Relaxed structures from a DFT study of the Si vacancy on Si/Ti-terminated FeB-type TiSi(001)

They can include metastable forms and reference structures, such as a clean host or a free molecule. Learned potentials proposed many of the starting structures, and made any amorphous part.

A slab (Si47Ti48), relaxed in r2SCAN with the first 36 atoms held:
95
Lattice="10.8941 -6.5063 0 10.8941 6.5063 0 0 0 24" pbc="T T F"
Ti 4.539 -1.145 6.5
Ti 8.171 -1.145 6.5
Ti 11.802 -1.145 6.5
Ti 15.433 -1.145 6.5
Ti 19.065 -1.145 6.5
Ti 11.802 5.362 6.5
Si 6.355 -2.967 6.582
Si 9.986 -2.967 6.582
Si 13.618 -2.967 6.582
Si 6.355 3.539 6.582
Si 9.986 3.539 6.582
Si 13.618 3.539 6.582
Si 2.724 0.286 7.632
Si 6.355 0.286 7.632
Si 9.986 0.286 7.632
Si 13.618 0.286 7.632
Si 17.249 0.286 7.632
Si 20.88 0.286 7.632
Ti 8.171 -4.398 7.714
Ti 11.802 -4.398 7.714
Ti 4.539 2.109 7.714
Ti 8.171 2.109 7.714
Ti 11.802 2.109 7.714
Ti 15.433 2.109 7.714
Ti 6.355 -2.109 8.995
Ti 9.986 -2.109 8.995
Ti 13.618 -2.109 8.995
Ti 17.249 -2.109 8.995
Ti 9.986 4.398 8.995
Ti 13.618 4.398 8.995
Si 0.908 -0.286 9.077
Si 4.539 -0.286 9.077
Si 8.171 -0.286 9.077
Si 11.802 -0.286 9.077
Si 15.433 -0.286 9.077
Si 19.065 -0.286 9.077
Si 8.169 -3.541 10.109
Si 11.802 -3.542 10.113
Si 15.435 -3.54 10.109
Si 8.176 2.961 10.111
Si 11.802 2.95 10.113
Si 15.428 2.961 10.111
Ti 9.985 -5.357 10.185
Ti 2.725 1.149 10.185
Ti 6.356 1.148 10.183
Ti 9.981 1.131 10.209
Ti 13.623 1.131 10.209
Ti 17.247 1.148 10.183
Si 6.35 -2.979 11.545
Si 9.983 -2.971 11.54
Si 13.621 -2.971 11.54
Ti 4.533 -1.156 11.531
Ti 11.802 -1.156 11.502
Ti 19.07 -1.156 11.531
Ti 8.166 -1.148 11.526
Ti 15.438 -1.148 11.526
Si 6.36 3.528 11.545
Ti 11.802 5.354 11.524
Si 9.992 3.521 11.553
Si 13.611 3.521 11.554
Si 2.72 0.28 12.635
Si 6.345 0.283 12.631
Si 17.258 0.283 12.632
Si 20.884 0.28 12.635
Ti 8.173 -4.411 12.671
Ti 11.802 -4.388 12.686
Si 10.014 0.234 12.706
Si 13.589 0.234 12.706
Ti 4.536 2.095 12.671
Ti 8.178 2.089 12.684
Ti 11.802 2.06 12.703
Ti 15.426 2.088 12.684
Ti 9.95 -2.156 13.922
Ti 13.652 -2.156 13.922
Ti 6.371 -2.118 13.923
Ti 17.232 -2.118 13.923
Ti 9.987 4.37 13.931
Ti 13.616 4.37 13.931
Si 0.908 -0.252 14.215
Si 4.538 -0.257 14.222
Si 8.177 -0.254 14.21
Si 15.426 -0.255 14.21
Si 19.066 -0.258 14.222
Ti 9.996 -5.101 15.018
Ti 2.713 1.405 15.017
Ti 6.354 1.388 15.018
Ti 17.25 1.388 15.018
Ti 9.901 1.457 14.995
Ti 13.703 1.456 14.996
Si 8.169 -3.435 15.137
Si 15.434 -3.434 15.137
Si 11.802 3.018 15.136
Si 11.801 -3.339 15.153
Si 8.129 3.124 15.164
Si 15.475 3.123 15.164

A slab (Si47Ti48), relaxed in r2SCAN with the first 36 atoms held:
95
Lattice="10.8941 -6.5063 0 10.8941 6.5063 0 0 0 24" pbc="T T F"
Ti 4.539 -1.145 6.5
Ti 8.171 -1.145 6.5
Ti 11.802 -1.145 6.5
Ti 15.433 -1.145 6.5
Ti 19.065 -1.145 6.5
Ti 11.802 5.362 6.5
Si 6.355 -2.967 6.582
Si 9.986 -2.967 6.582
Si 13.618 -2.967 6.582
Si 6.355 3.539 6.582
Si 9.986 3.539 6.582
Si 13.618 3.539 6.582
Si 2.724 0.286 7.632
Si 6.355 0.286 7.632
Si 9.986 0.286 7.632
Si 13.618 0.286 7.632
Si 17.249 0.286 7.632
Si 20.88 0.286 7.632
Ti 8.171 -4.398 7.714
Ti 11.802 -4.398 7.714
Ti 4.539 2.109 7.714
Ti 8.171 2.109 7.714
Ti 11.802 2.109 7.714
Ti 15.433 2.109 7.714
Ti 6.355 -2.109 8.995
Ti 9.986 -2.109 8.995
Ti 13.618 -2.109 8.995
Ti 17.249 -2.109 8.995
Ti 9.986 4.398 8.995
Ti 13.618 4.398 8.995
Si 0.908 -0.286 9.077
Si 4.539 -0.286 9.077
Si 8.171 -0.286 9.077
Si 11.802 -0.286 9.077
Si 15.433 -0.286 9.077
Si 19.065 -0.286 9.077
Si 8.169 -3.541 10.109
Si 11.802 -3.542 10.109
Si 15.435 -3.541 10.11
Si 8.174 2.965 10.112
Si 11.802 2.962 10.112
Si 15.43 2.965 10.112
Ti 9.984 -5.354 10.175
Ti 9.986 1.146 10.189
Ti 13.618 1.146 10.189
Ti 2.726 1.152 10.175
Ti 6.356 1.151 10.184
Ti 17.248 1.151 10.184
Si 6.353 -2.978 11.547
Si 9.988 -2.979 11.535
Si 13.616 -2.98 11.535
Ti 4.539 -1.154 11.532
Ti 8.166 -1.154 11.534
Ti 11.802 -1.156 11.522
Ti 15.437 -1.154 11.534
Ti 19.065 -1.154 11.532
Si 6.357 3.528 11.547
Ti 11.802 5.356 11.523
Si 9.99 3.531 11.554
Si 13.614 3.531 11.554
Si 2.727 0.29 12.618
Si 6.348 0.287 12.64
Si 9.979 0.264 12.64
Si 13.625 0.264 12.64
Si 17.256 0.287 12.64
Si 20.877 0.29 12.618
Ti 8.18 -4.39 12.704
Ti 11.802 -4.369 12.716
Ti 4.53 2.116 12.704
Ti 8.172 2.094 12.679
Ti 11.802 2.079 12.691
Ti 15.431 2.094 12.679
Ti 9.969 -2.153 13.894
Ti 13.634 -2.153 13.895
Ti 6.336 -2.12 13.928
Ti 17.268 -2.121 13.928
Ti 10.004 4.392 13.938
Ti 13.599 4.392 13.938
Si 4.528 -0.251 14.231
Si 8.169 -0.277 14.228
Si 11.802 -0.314 14.229
Si 15.434 -0.277 14.227
Si 19.076 -0.251 14.232
Si 0.908 -0.194 14.207
Ti 9.951 -5.042 14.925
Ti 2.758 1.464 14.925
Ti 6.356 1.401 15.026
Ti 9.979 1.38 15.029
Ti 13.624 1.38 15.029
Ti 17.248 1.402 15.026
Si 8.184 3.08 15.144
Si 11.802 3.062 15.147
Si 15.42 3.08 15.144
Si 8.162 -3.377 15.208
Si 15.442 -3.377 15.208

A slab (Si47Ti48), relaxed in r2SCAN with the first 36 atoms held:
95
Lattice="10.8941 -6.5063 0 10.8941 6.5063 0 0 0 24" pbc="T T F"
Ti 4.539 -1.145 6.5
Ti 8.171 -1.145 6.5
Ti 11.802 -1.145 6.5
Ti 15.433 -1.145 6.5
Ti 19.065 -1.145 6.5
Ti 11.802 5.362 6.5
Si 6.355 -2.967 6.582
Si 9.986 -2.967 6.582
Si 13.618 -2.967 6.582
Si 6.355 3.539 6.582
Si 9.986 3.539 6.582
Si 13.618 3.539 6.582
Si 2.724 0.286 7.632
Si 6.355 0.286 7.632
Si 9.986 0.286 7.632
Si 13.618 0.286 7.632
Si 17.249 0.286 7.632
Si 20.88 0.286 7.632
Ti 8.171 -4.398 7.714
Ti 11.802 -4.398 7.714
Ti 4.539 2.109 7.714
Ti 8.171 2.109 7.714
Ti 11.802 2.109 7.714
Ti 15.433 2.109 7.714
Ti 6.355 -2.109 8.995
Ti 9.986 -2.109 8.995
Ti 13.618 -2.109 8.995
Ti 17.249 -2.109 8.995
Ti 9.986 4.398 8.995
Ti 13.618 4.398 8.995
Si 0.908 -0.286 9.077
Si 4.539 -0.286 9.077
Si 8.171 -0.286 9.077
Si 11.802 -0.286 9.077
Si 15.433 -0.286 9.077
Si 19.065 -0.286 9.077
Si 8.171 -3.547 10.106
Si 11.807 -3.545 10.108
Si 15.435 -3.545 10.108
Si 8.17 2.951 10.11
Si 11.805 2.953 10.114
Si 15.424 2.957 10.116
Ti 9.99 -5.361 10.184
Ti 2.725 1.138 10.195
Ti 6.348 1.131 10.21
Ti 9.99 1.128 10.216
Ti 13.619 1.116 10.233
Ti 17.249 1.147 10.182
Si 6.351 -2.98 11.534
Si 9.993 -2.967 11.521
Si 13.623 -2.977 11.535
Ti 4.534 -1.153 11.533
Ti 8.151 -1.157 11.484
Ti 19.081 -1.156 11.524
Ti 11.82 -1.141 11.522
Ti 15.434 -1.141 11.536
Si 6.352 3.533 11.543
Ti 11.799 5.344 11.537
Si 9.98 3.526 11.553
Si 13.615 3.517 11.571
Si 17.284 0.278 12.623
Si 20.891 0.278 12.639
Ti 11.773 2.071 12.64
Ti 8.183 -4.387 12.692
Ti 11.803 -4.395 12.701
Si 6.38 0.243 12.714
Si 9.965 0.175 12.709
Si 2.716 0.263 12.653
Ti 4.544 2.08 12.681
Ti 8.139 2.094 12.665
Ti 15.453 2.077 12.682
Si 13.575 0.247 12.777
Ti 6.367 -2.122 13.898
Ti 9.88 -2.148 13.879
Ti 13.709 -2.132 13.894
Ti 17.314 -2.142 13.918
Ti 10.023 4.302 13.969
Ti 13.552 4.33 13.976
Si 4.516 -0.279 14.237
Si 15.523 -0.306 14.213
Si 0.897 -0.236 14.228
Si 19.117 -0.239 14.205
Ti 11.704 -0.162 14.65
Si 9.815 1.516 14.686
Ti 10.015 -4.972 14.993
Ti 6.275 1.396 15.022
Ti 17.289 1.411 14.998
Ti 2.698 1.496 14.995
Ti 13.885 1.368 15.087
Si 15.464 -3.385 15.162
Si 8.132 -3.318 15.201
Si 11.799 -3.169 15.152
Si 11.827 2.678 15.157
Si 8.157 3.01 15.219
Si 15.508 3.159 15.15

A slab (Si47Ti48), relaxed in r2SCAN with the first 36 atoms held:
95
Lattice="10.8941 -6.5063 0 10.8941 6.5063 0 0 0 24" pbc="T T F"
Ti 4.539 -1.145 6.5
Ti 8.171 -1.145 6.5
Ti 11.802 -1.145 6.5
Ti 15.433 -1.145 6.5
Ti 19.065 -1.145 6.5
Ti 11.802 5.362 6.5
Si 6.355 -2.967 6.582
Si 9.986 -2.967 6.582
Si 13.618 -2.967 6.582
Si 6.355 3.539 6.582
Si 9.986 3.539 6.582
Si 13.618 3.539 6.582
Si 2.724 0.286 7.632
Si 6.355 0.286 7.632
Si 9.986 0.286 7.632
Si 13.618 0.286 7.632
Si 17.249 0.286 7.632
Si 20.88 0.286 7.632
Ti 8.171 -4.398 7.714
Ti 11.802 -4.398 7.714
Ti 4.539 2.109 7.714
Ti 8.171 2.109 7.714
Ti 11.802 2.109 7.714
Ti 15.433 2.109 7.714
Ti 6.355 -2.109 8.995
Ti 9.986 -2.109 8.995
Ti 13.618 -2.109 8.995
Ti 17.249 -2.109 8.995
Ti 9.986 4.398 8.995
Ti 13.618 4.398 8.995
Si 0.908 -0.286 9.077
Si 4.539 -0.286 9.077
Si 8.171 -0.286 9.077
Si 11.802 -0.286 9.077
Si 15.433 -0.286 9.077
Si 19.065 -0.286 9.077
Si 15.435 -3.553 10.114
Si 8.198 -3.527 10.117
Si 11.774 -3.527 10.117
Si 8.164 2.947 10.11
Si 11.808 2.947 10.11
Si 15.432 2.953 10.114
Ti 9.986 -5.355 10.182
Ti 6.349 1.107 10.239
Ti 9.986 1.132 10.196
Ti 13.624 1.107 10.239
Ti 2.707 1.15 10.187
Ti 17.266 1.15 10.187
Si 6.352 -2.981 11.537
Si 13.621 -2.981 11.537
Ti 19.076 -1.187 11.528
Ti 4.53 -1.148 11.531
Ti 8.112 -1.14 11.502
Ti 11.861 -1.14 11.502
Ti 15.442 -1.148 11.531
Si 9.986 3.513 11.548
Ti 11.79 5.319 11.528
Si 9.986 -2.901 11.646
Si 6.344 3.511 11.565
Si 13.628 3.511 11.565
Ti 8.185 -4.442 12.645
Ti 11.788 -4.442 12.645
Si 9.986 0.15 12.643
Si 2.681 0.248 12.628
Si 17.292 0.248 12.628
Si 20.881 0.234 12.635
Ti 8.166 2.067 12.629
Ti 11.807 2.067 12.629
Ti 4.501 2.075 12.693
Ti 15.472 2.075 12.694
Si 6.367 0.244 12.787
Si 13.605 0.244 12.787
Ti 6.264 -2.107 13.904
Ti 13.709 -2.107 13.903
Ti 17.338 -2.196 13.962
Ti 9.987 4.256 13.986
Ti 13.529 4.31 13.962
Si 0.859 -0.255 14.221
Si 4.385 -0.292 14.228
Si 15.588 -0.292 14.228
Si 19.113 -0.255 14.221
Si 9.986 1.637 14.536
Ti 8.29 -0.223 14.554
Ti 11.682 -0.224 14.554
Ti 9.987 -4.948 14.941
Ti 13.471 -4.931 14.944
Si 8.373 -3.008 14.892
Si 11.601 -3.009 14.893
Ti 17.396 1.575 14.944
Ti 6.065 1.3 15.123
Ti 13.908 1.299 15.124
Si 15.4 -3.365 15.2
Si 8.069 2.701 15.206
Si 11.904 2.701 15.207
Si 15.467 3.141 15.2

A slab (Si47Ti48), relaxed in r2SCAN with the first 36 atoms held:
95
Lattice="10.8941 -6.5063 0 10.8941 6.5063 0 0 0 24" pbc="T T F"
Ti 4.539 -1.145 6.5
Ti 8.171 -1.145 6.5
Ti 11.802 -1.145 6.5
Ti 15.433 -1.145 6.5
Ti 19.065 -1.145 6.5
Ti 11.802 5.362 6.5
Si 6.355 -2.967 6.582
Si 9.986 -2.967 6.582
Si 13.618 -2.967 6.582
Si 6.355 3.539 6.582
Si 9.986 3.539 6.582
Si 13.618 3.539 6.582
Si 2.724 0.286 7.632
Si 6.355 0.286 7.632
Si 9.986 0.286 7.632
Si 13.618 0.286 7.632
Si 17.249 0.286 7.632
Si 20.88 0.286 7.632
Ti 8.171 -4.398 7.714
Ti 11.802 -4.398 7.714
Ti 4.539 2.109 7.714
Ti 8.171 2.109 7.714
Ti 11.802 2.109 7.714
Ti 15.433 2.109 7.714
Ti 6.355 -2.109 8.995
Ti 9.986 -2.109 8.995
Ti 13.618 -2.109 8.995
Ti 17.249 -2.109 8.995
Ti 9.986 4.398 8.995
Ti 13.618 4.398 8.995
Si 0.908 -0.286 9.077
Si 4.539 -0.286 9.077
Si 8.171 -0.286 9.077
Si 11.802 -0.286 9.077
Si 15.433 -0.286 9.077
Si 19.065 -0.286 9.077
Si 11.807 -3.553 10.107
Si 8.162 -3.548 10.105
Si 15.433 -3.543 10.115
Si 8.173 2.969 10.102
Si 11.808 2.96 10.105
Si 15.43 2.957 10.117
Ti 9.985 -5.366 10.184
Ti 2.728 1.132 10.202
Ti 6.36 1.142 10.203
Ti 9.984 1.139 10.192
Ti 13.619 1.117 10.235
Ti 17.246 1.138 10.195
Si 9.982 -2.986 11.514
Si 13.617 -2.975 11.542
Ti 4.533 -1.156 11.539
Ti 11.793 -1.16 11.523
Ti 19.082 -1.158 11.523
Ti 8.157 -1.147 11.513
Ti 15.435 -1.145 11.54
Ti 11.802 5.349 11.528
Si 6.351 -2.98 11.562
Si 6.352 3.539 11.552
Si 9.99 3.523 11.56
Si 13.624 3.529 11.564
Si 17.271 0.259 12.645
Si 20.89 0.274 12.641
Ti 8.144 2.083 12.611
Ti 11.826 2.065 12.607
Ti 8.175 -4.417 12.685
Ti 11.801 -4.398 12.705
Si 10.02 0.247 12.673
Si 2.722 0.257 12.666
Si 6.339 0.268 12.661
Ti 4.537 2.088 12.687
Ti 15.432 2.065 12.689
Si 13.564 0.213 12.768
Ti 9.849 -2.163 13.86
Ti 6.424 -2.083 13.949
Ti 13.705 -2.149 13.919
Ti 17.344 -2.175 13.965
Ti 10.006 4.331 13.968
Ti 13.506 4.3 13.988
Si 15.494 -0.307 14.223
Si 19.107 -0.259 14.216
Si 0.897 -0.244 14.222
Si 8.256 -0.13 14.208
Si 4.496 -0.298 14.26
Ti 11.659 -0.144 14.582
Ti 10.027 -5.033 15.014
Ti 17.25 1.383 15.019
Ti 2.693 1.488 15.014
Ti 6.342 1.333 15.052
Ti 13.78 1.406 15.061
Si 11.627 2.624 15.068
Si 8.341 2.777 15.093
Si 8.147 -3.447 15.172
Si 15.496 -3.432 15.161
Si 11.778 -3.187 15.154
Si 15.483 3.15 15.151

A slab (Si47Ti48), relaxed in r2SCAN with the first 36 atoms held:
95
Lattice="10.8941 -6.5063 0 10.8941 6.5063 0 0 0 24" pbc="T T F"
Ti 4.539 -1.145 6.5
Ti 8.171 -1.145 6.5
Ti 11.802 -1.145 6.5
Ti 15.433 -1.145 6.5
Ti 19.065 -1.145 6.5
Ti 11.802 5.362 6.5
Si 6.355 -2.967 6.582
Si 9.986 -2.967 6.582
Si 13.618 -2.967 6.582
Si 6.355 3.539 6.582
Si 9.986 3.539 6.582
Si 13.618 3.539 6.582
Si 2.724 0.286 7.632
Si 6.355 0.286 7.632
Si 9.986 0.286 7.632
Si 13.618 0.286 7.632
Si 17.249 0.286 7.632
Si 20.88 0.286 7.632
Ti 8.171 -4.398 7.714
Ti 11.802 -4.398 7.714
Ti 4.539 2.109 7.714
Ti 8.171 2.109 7.714
Ti 11.802 2.109 7.714
Ti 15.433 2.109 7.714
Ti 6.355 -2.109 8.995
Ti 9.986 -2.109 8.995
Ti 13.618 -2.109 8.995
Ti 17.249 -2.109 8.995
Ti 9.986 4.398 8.995
Ti 13.618 4.398 8.995
Si 0.908 -0.286 9.077
Si 4.539 -0.286 9.077
Si 8.171 -0.286 9.077
Si 11.802 -0.286 9.077
Si 15.433 -0.286 9.077
Si 19.065 -0.286 9.077
Si 8.164 -3.556 10.112
Si 11.798 -3.541 10.11
Si 15.435 -3.538 10.111
Si 8.177 2.963 10.122
Si 11.804 2.959 10.134
Si 15.432 2.957 10.12
Ti 9.985 -5.362 10.181
Ti 6.359 1.15 10.188
Ti 9.988 1.148 10.195
Ti 13.619 1.142 10.196
Ti 17.237 1.126 10.219
Ti 2.728 1.159 10.157
Ti 11.805 5.353 11.444
Si 9.978 -2.992 11.543
Si 13.616 -2.987 11.547
Ti 4.586 -1.173 11.512
Ti 8.186 -1.156 11.531
Ti 11.795 -1.156 11.535
Ti 19.031 -1.169 11.48
Ti 15.415 -1.148 11.535
Si 6.347 3.529 11.549
Si 6.366 -2.996 11.558
Si 9.985 3.55 11.584
Si 13.628 3.542 11.585
Si 2.81 0.283 12.56
Si 6.375 0.273 12.639
Si 9.992 0.286 12.646
Si 13.602 0.279 12.649
Si 20.774 0.256 12.63
Ti 8.156 -4.423 12.723
Ti 11.794 -4.381 12.685
Si 17.279 0.21 12.734
Ti 4.556 2.101 12.687
Ti 8.163 2.115 12.7
Ti 15.452 2.072 12.693
Ti 11.802 2.135 12.765
Si 0.917 -0.205 13.787
Ti 9.984 -2.17 13.912
Ti 13.627 -2.159 13.929
Ti 6.431 -2.164 13.951
Ti 17.127 -2.207 13.96
Ti 10.014 4.445 13.993
Ti 13.598 4.462 13.993
Si 4.599 -0.301 14.211
Si 8.208 -0.258 14.212
Si 11.798 -0.282 14.24
Si 15.407 -0.266 14.219
Ti 10.229 -5.15 14.959
Ti 2.674 1.116 15.028
Ti 6.381 1.403 15.027
Ti 17.161 1.448 15.014
Ti 9.98 1.476 15.018
Ti 13.612 1.455 15.02
Si 8.272 -3.581 15.193
Si 15.315 -3.542 15.203
Si 15.425 3.15 15.164
Si 8.142 3.191 15.161
Si 11.795 3.191 15.317
Si 11.805 5.633 15.942

A slab (Si47Ti48), relaxed in r2SCAN with the first 36 atoms held:
95
Lattice="10.8941 -6.5063 0 10.8941 6.5063 0 0 0 24" pbc="T T F"
Ti 4.539 -1.145 6.5
Ti 8.171 -1.145 6.5
Ti 11.802 -1.145 6.5
Ti 15.433 -1.145 6.5
Ti 19.065 -1.145 6.5
Ti 11.802 5.362 6.5
Si 6.355 -2.967 6.582
Si 9.986 -2.967 6.582
Si 13.618 -2.967 6.582
Si 6.355 3.539 6.582
Si 9.986 3.539 6.582
Si 13.618 3.539 6.582
Si 2.724 0.286 7.632
Si 6.355 0.286 7.632
Si 9.986 0.286 7.632
Si 13.618 0.286 7.632
Si 17.249 0.286 7.632
Si 20.88 0.286 7.632
Ti 8.171 -4.398 7.714
Ti 11.802 -4.398 7.714
Ti 4.539 2.109 7.714
Ti 8.171 2.109 7.714
Ti 11.802 2.109 7.714
Ti 15.433 2.109 7.714
Ti 6.355 -2.109 8.995
Ti 9.986 -2.109 8.995
Ti 13.618 -2.109 8.995
Ti 17.249 -2.109 8.995
Ti 9.986 4.398 8.995
Ti 13.618 4.398 8.995
Si 0.908 -0.286 9.077
Si 4.539 -0.286 9.077
Si 8.171 -0.286 9.077
Si 11.802 -0.286 9.077
Si 15.433 -0.286 9.077
Si 19.065 -0.286 9.077
Si 8.16 -3.545 10.109
Si 11.802 -3.542 10.113
Si 15.434 -3.542 10.114
Si 8.182 2.961 10.109
Si 11.806 2.953 10.112
Si 15.429 2.953 10.112
Ti 9.985 -5.357 10.186
Ti 2.724 1.149 10.192
Ti 6.356 1.149 10.186
Ti 9.984 1.133 10.204
Ti 13.618 1.13 10.207
Ti 17.252 1.133 10.204
Si 9.97 -2.978 11.528
Si 13.618 -2.958 11.538
Ti 8.152 -1.152 11.531
Ti 19.084 -1.152 11.531
Ti 4.52 -1.147 11.535
Ti 11.778 -1.15 11.492
Ti 15.458 -1.15 11.492
Si 6.371 3.528 11.528
Ti 11.821 5.359 11.535
Si 6.338 -2.983 11.556
Si 10.003 3.523 11.556
Si 13.618 3.517 11.563
Si 6.336 0.284 12.636
Si 20.899 0.284 12.636
Ti 8.163 -4.422 12.679
Ti 11.792 -4.358 12.706
Si 9.991 0.243 12.699
Si 13.618 0.213 12.689
Si 17.244 0.243 12.699
Si 2.724 0.321 12.667
Ti 11.809 2.046 12.683
Ti 15.426 2.046 12.683
Ti 4.549 2.148 12.706
Ti 8.178 2.084 12.68
Ti 6.303 -2.139 13.943
Ti 9.941 -2.125 13.881
Ti 13.617 -2.075 13.883
Ti 17.293 -2.125 13.881
Ti 10.039 4.367 13.943
Ti 13.618 4.355 13.95
Si 8.15 -0.274 14.233
Si 19.085 -0.274 14.234
Si 0.923 -0.222 14.223
Si 4.524 -0.222 14.223
Ti 9.978 -5.077 15.005
Ti 13.618 1.248 14.976
Ti 6.363 1.43 15.005
Ti 9.891 1.424 14.995
Ti 17.344 1.424 14.996
Si 11.761 -3.293 15.138
Si 15.474 -3.292 15.138
Ti 2.724 1.487 15.064
Si 11.83 2.944 15.127
Si 15.405 2.944 15.127
Si 8.18 -3.371 15.15
Si 8.161 3.136 15.15
Si 13.617 -2.626 16.439
